Relaxed point defects in ZrSnO3 (P21/c)

Each is one defect in a periodic cell, named by the atoms that it adds and removes. Nearby atoms may have rearranged, and its site needn't be the most stable one. Unless it was free, the lattice is the bulk crystal's, which may come from another functional.

N in place of one O atom (NO47Sn16Zr16, charge +1), loosely relaxed in r2SCAN+rVV10:
80
Lattice="-0.8585 0 10.6311 -9.5922 0 -5.305 -0.4293 -10.4739 5.3155" pbc="T T T"
O -7.413 -1.319 -2.89
Zr -8.514 -2.829 -1.628
Sn -6.25 -0.129 -1.382
O -9.671 -4.279 -0.732
O -7.606 -6.553 -0.288
O -7.667 -1.324 -0.225
O -7.249 -3.921 -0.107
O -2.756 -1.321 0.091
O -0.288 -1.116 0.662
Zr -8.712 -5.05 1.019
Zr -8.7 -10.317 1.076
Sn -6.349 -7.733 1.247
Sn -6.324 -2.552 1.24
Sn -3.844 -5.124 1.441
Zr -1.528 -2.461 1.619
O -9.853 -3.543 1.885
N -10.13 -9.146 2.244
O -7.822 -6.543 2.352
O -7.727 -1.339 2.431
O -7.481 -9.15 2.582
O -7.465 -3.952 2.561
O -3.014 -1.297 2.73
O -2.969 -6.537 2.784
O -2.617 -3.945 2.951
O -0.544 -6.861 3.396
O -0.624 -1.701 3.401
O -10.143 -9.502 3.689
Zr -8.835 -7.868 3.676
Zr -8.901 -2.784 3.7
Sn -6.52 -5.286 3.924
Sn -6.536 -0.11 4.009
Sn -4.062 -7.985 4.084
Sn -4.055 -2.787 4.091
Zr -1.85 -0.204 4.171
Zr -1.753 -5.45 4.311
O -10.099 -4.196 4.579
O -7.968 -6.478 5.028
O -8.027 -1.301 5.06
O -7.649 -3.881 5.219
O -7.964 -9.131 5.269
O -3.222 -6.552 5.444
O -3.203 -1.336 5.407
O -2.882 -9.169 5.608
O -2.795 -3.916 5.61
O -0.778 -0.844 5.93
O -0.764 -6.291 6.078
Zr -9.109 -5.039 6.341
Zr -9.081 -10.43 6.517
Sn -6.869 -7.771 6.582
Sn -6.794 -2.482 6.588
Sn -4.346 -10.351 6.695
Sn -4.249 -5.069 6.755
Zr -1.922 -2.368 6.919
Zr -2.021 -7.667 7.011
O -10.283 -8.877 7.216
O -10.318 -3.65 7.246
O -8.268 -6.57 7.684
O -7.892 -3.951 7.87
O -7.887 -9.221 7.968
O -3.425 -6.503 8.124
O -3.357 -1.273 8.081
O -3.223 -9.149 8.254
O -2.983 -3.882 8.255
O -0.865 -1.453 8.595
O -0.978 -6.81 8.722
Zr -9.345 -8.035 9.037
Sn -7.019 -5.369 9.214
Sn -4.55 -7.955 9.447
Sn -4.47 -2.737 9.373
Zr -2.178 -5.401 9.633
Zr -2.155 -0.17 9.643
O -10.591 -9.351 10.085
O -8.112 -9.159 10.584
O -3.611 -6.566 10.773
O -3.199 -9.167 10.888
O -3.27 -3.938 10.918
O -1.163 -6.247 11.358
Sn -4.662 -10.313 12.069
Zr -2.358 -7.671 12.28
O -3.437 -9.153 13.583

N in place of one O atom (NO47Sn16Zr16, atomic moments summing to 0.7 μB), loosely relaxed in r2SCAN+rVV10:
80
Lattice="-0.8585 0 10.6311 -9.5922 0 -5.305 -0.4293 -10.4739 5.3155" pbc="T T T"
O -7.413 -1.381 -2.971
Zr -8.478 -2.829 -1.655
Sn -6.265 -0.092 -1.479
O -9.652 -4.282 -0.774
O -7.625 -6.556 -0.277
O -7.591 -1.298 -0.316
O -7.241 -3.897 -0.116
O -2.77 -1.336 0.129
O -0.364 -0.976 0.789
Zr -8.672 -10.281 1.006
Zr -8.695 -5.05 1.018
Sn -6.368 -2.49 1.236
Sn -6.403 -7.786 1.3
Sn -3.856 -5.119 1.446
Zr -1.527 -2.439 1.654
O -9.893 -8.834 1.882
O -9.871 -3.591 1.891
O -7.842 -1.321 2.346
O -7.853 -6.509 2.375
N -7.465 -9.192 2.518
O -7.449 -3.939 2.54
O -2.989 -6.534 2.794
O -2.989 -1.289 2.783
O -2.603 -3.934 2.965
O -0.574 -6.892 3.438
O -0.576 -1.669 3.443
Zr -8.906 -8.06 3.676
Zr -8.907 -2.812 3.672
Sn -6.603 -5.378 3.879
Sn -6.586 -0.139 3.882
Sn -4.049 -8.008 4.096
Sn -4.06 -2.762 4.095
Zr -1.746 -5.435 4.313
Zr -1.744 -0.196 4.311
O -10.086 -4.273 4.547
O -10.084 -9.518 4.553
O -8.038 -6.556 5.035
O -8.039 -1.313 5.01
O -7.675 -9.145 5.234
O -7.672 -3.915 5.193
O -3.214 -6.582 5.441
O -3.209 -1.336 5.446
O -2.826 -9.174 5.623
O -2.828 -3.936 5.625
O -0.799 -6.202 6.094
O -0.79 -0.981 6.092
Zr -9.132 -10.288 6.341
Zr -9.121 -5.064 6.325
Sn -6.807 -2.508 6.539
Sn -6.807 -7.731 6.551
Sn -4.268 -10.348 6.747
Sn -4.282 -5.111 6.751
Zr -1.959 -7.666 6.977
Zr -1.963 -2.437 6.97
O -10.297 -8.829 7.209
O -10.296 -3.603 7.201
O -8.263 -6.57 7.684
O -7.882 -9.202 7.849
O -7.882 -3.988 7.854
O -3.431 -6.521 8.105
O -3.406 -1.28 8.105
O -3.049 -9.173 8.277
O -3.049 -3.921 8.284
O -1.02 -6.884 8.743
O -0.999 -1.653 8.752
Zr -9.327 -8.048 8.987
Sn -7.032 -5.395 9.221
Sn -4.499 -7.994 9.413
Sn -4.484 -2.736 9.409
Zr -2.181 -5.433 9.628
Zr -2.156 -0.194 9.64
O -10.508 -9.501 9.867
O -8.074 -9.142 10.464
O -3.636 -6.578 10.767
O -3.242 -9.176 10.94
O -3.273 -3.93 10.933
O -1.219 -6.213 11.407
Sn -4.692 -10.332 12.076
Zr -2.388 -7.67 12.289
O -3.449 -9.166 13.6
